Crystal record: FrLuSe2 (R-3m)

The starting structure is a guess, made by putting other elements into another crystal's structure, with its cell estimated from like compounds, by learned potentials and a fit to DFT's volumes.

Our DFT code relaxed the cell in HSE06, with our DFT code's soft PAW datasets, plane waves to 480 eV, Gaussian smearing of 0.02 eV. A copy was also relaxed with r2SCAN (our DFT code), the machine-learned potential PET-MAD-S 1.6+D3(BJ) and r2SCAN+rVV10 (our DFT code).

Computing times, on virtual CPUs of a shared AMD EPYC server
Method | k-points | One run
HSE06 (our DFT code) | 7×7×7 | 49 s on 6 CPUs
HSE06 (VASP) | 4×4×4 | not given
r2SCAN (our DFT code) | 7×7×7 | 48 s on 1 CPU
r2SCAN+rVV10 (our DFT code) | 7×7×7 | 29 s on 1 CPU
mBEEF (VASP) | 7×7×7 | not given
HSE12s (VASP) | 4×4×4 | not given
PET-MAD-S 1.6+D3(BJ) | n/a | under 1 s on 1 CPU
One run is the wall time to compute the 4-atom cell from scratch, at fixed geometry with those k-points, plus any analysis of its bands, orbitals and charges, which differs between methods. Semilocal runs correct the energies, forces and stresses of HSE06 (VASP) and HSE12s (VASP) for a coarse k-mesh, and a single run's time leaves them out.

Trigonal, R-3m (No. 166, hexagonal axes), with a = 4.197 Å, c = 25.400 Å
Se 6c (0, 0, 0.2263)
Lu 3b (0, 0, 1/2)
Fr 3a (0, 0, 0)

Lu has 6 Se at 2.86 Å.

Property | Method and value
Band gap (eV) | HSE06 gives 2.65, r2SCAN gives 2.17, r2SCAN+rVV10 gives 2.06
Formation energy (eV/atom) | HSE06 gives −1.829, r2SCAN gives −1.906, PET-MAD-S 1.6+D3(BJ) gives −1.856, r2SCAN+rVV10 gives −1.930
Volume per atom (Å³) | HSE06 gives 32.28, r2SCAN gives 32.08, PET-MAD-S 1.6+D3(BJ) gives 31.92, r2SCAN+rVV10 gives 31.39
Bulk modulus (GPa) | PET-MAD-S 1.6+D3(BJ) gives 35
Harmonic-mean electron mass (m_e) | r2SCAN gives 0.425, r2SCAN+rVV10 gives 0.410
Harmonic-mean hole mass (m_e) | r2SCAN gives 0.44, r2SCAN+rVV10 gives 0.42
Shear modulus (GPa) | PET-MAD-S 1.6+D3(BJ) gives 21
Debye temperature from elasticity (K) | PET-MAD-S 1.6+D3(BJ) gives 179

In HSE06 the gap is indirect; the valence edge is mainly Se p; the conduction edge is mainly Lu d and Fr d.

At 0 K, PBEsol in our DFT code finds no imaginary vibration at the zone centre.